Relaxed structures: InSe

The outermost plane of In on both faces of a (001) film of InSe was replaced by Al, Ga or Pb. The film has 6 atoms in its cell. They relaxed, at the in-plane lattice that an earlier step gave it.

A (001) film of InSe, about 9 Å thick, relaxed in PBEsol (our DFT code):
6
Lattice="4.1077 0 0 0 4.1077 0 0 0 18.8079" pbc="T T F"
Se 0 0 6.41
In 2.054 2.054 6.546
In 0 0 9.404
Se 2.054 2.054 9.404
In 2.054 2.054 12.262
Se 0 0 12.398

A (001) film of InSe, about 9 Å thick, relaxed in r2SCAN (VASP):
6
Lattice="4.1077 0 0 0 4.1077 0 0 0 18.8079" pbc="T T F"
Se 0 0 6.361
In 2.054 2.054 6.499
In 0 0 9.404
Se 2.054 2.054 9.404
In 2.054 2.054 12.309
Se 0 0 12.447

A (001) film of InSe, about 9 Å thick, relaxed in rMS-RPBEl (VASP):
6
Lattice="4.1077 0 0 0 4.1077 0 0 0 18.8079" pbc="T T F"
Se 0 0 6.306
In 2.054 2.054 6.48
In 0 0 9.404
Se 2.054 2.054 9.404
In 2.054 2.054 12.328
Se 0 0 12.502

A (001) film of InSe, about 9 Å thick, with Al for the outermost In, relaxed in PBEsol (our DFT code):
6
Lattice="4.1077 0 0 0 4.1077 0 0 0 19.0482" pbc="T T F"
Se 0 0 6.65
Al 2.054 2.054 6.879
In 0 0 9.524
Se 2.054 2.054 9.524
Al 2.054 2.054 12.17
Se 0 0 12.398

A (001) film of InSe, about 9 Å thick, with Al for the outermost In, relaxed in r2SCAN (VASP):
6
Lattice="4.1077 0 0 0 4.1077 0 0 0 19.0482" pbc="T T F"
Se 0 0 6.627
Al 2.054 2.054 6.858
In 0 0 9.524
Se 2.054 2.054 9.524
Al 2.054 2.054 12.19
Se 0 0 12.421

A (001) film of InSe, about 9 Å thick, with Al for the outermost In, relaxed in rMS-RPBEl (VASP):
6
Lattice="4.1077 0 0 0 4.1077 0 0 0 19.0482" pbc="T T F"
Se 0 0 6.586
Al 2.054 2.054 6.848
In 0 0 9.524
Se 2.054 2.054 9.524
Al 2.054 2.054 12.2
Se 0 0 12.462

A (001) film of InSe, about 9 Å thick, with Ga for the outermost In, relaxed in PBEsol (our DFT code):
6
Lattice="4.1077 0 0 0 4.1077 0 0 0 19.0482" pbc="T T F"
Se 0 0 6.845
Ga 2.054 2.054 6.888
In 0 0 9.524
Se 2.054 2.054 9.524
Se 0 0 12.203
Ga 2.054 2.054 12.161

A (001) film of InSe, about 9 Å thick, with Ga for the outermost In, relaxed in r2SCAN (VASP):
6
Lattice="4.1077 0 0 0 4.1077 0 0 0 19.0482" pbc="T T F"
Se 0 0 6.845
Ga 2.054 2.054 6.861
In 0 0 9.524
Se 2.054 2.054 9.524
Se 0 0 12.204
Ga 2.054 2.054 12.188

A (001) film of InSe, about 9 Å thick, with Ga for the outermost In, relaxed in rMS-RPBEl (VASP):
6
Lattice="4.1077 0 0 0 4.1077 0 0 0 19.0482" pbc="T T F"
Se 0 0 6.823
Ga 2.054 2.054 6.898
In 0 0 9.524
Se 2.054 2.054 9.524
Ga 2.054 2.054 12.15
Se 0 0 12.225

A (001) film of InSe, about 9 Å thick, with Pb for the outermost In, relaxed in PBEsol (our DFT code):
6
Lattice="4.1077 0 0 0 4.1077 0 0 0 19.0482" pbc="T T F"
Pb 2.054 2.054 6.501
Se 0 0 6.756
In 0 0 9.524
Se 2.054 2.054 9.524
Se 0 0 12.292
Pb 2.054 2.054 12.547

A (001) film of InSe, about 9 Å thick, with Pb for the outermost In, relaxed in r2SCAN (VASP):
6
Lattice="4.1077 0 0 0 4.1077 0 0 0 19.0482" pbc="T T F"
Pb 2.054 2.054 6.403
Se 0 0 6.761
In 0 0 9.524
Se 2.054 2.054 9.524
Se 0 0 12.287
Pb 2.054 2.054 12.646

A (001) film of InSe, about 9 Å thick, with Pb for the outermost In, relaxed in rMS-RPBEl (VASP):
6
Lattice="4.1077 0 0 0 4.1077 0 0 0 19.0482" pbc="T T F"
Pb 2.054 2.054 6.414
Se 0 0 6.7
In 0 0 9.524
Se 2.054 2.054 9.524
Se 0 0 12.348
Pb 2.054 2.054 12.634
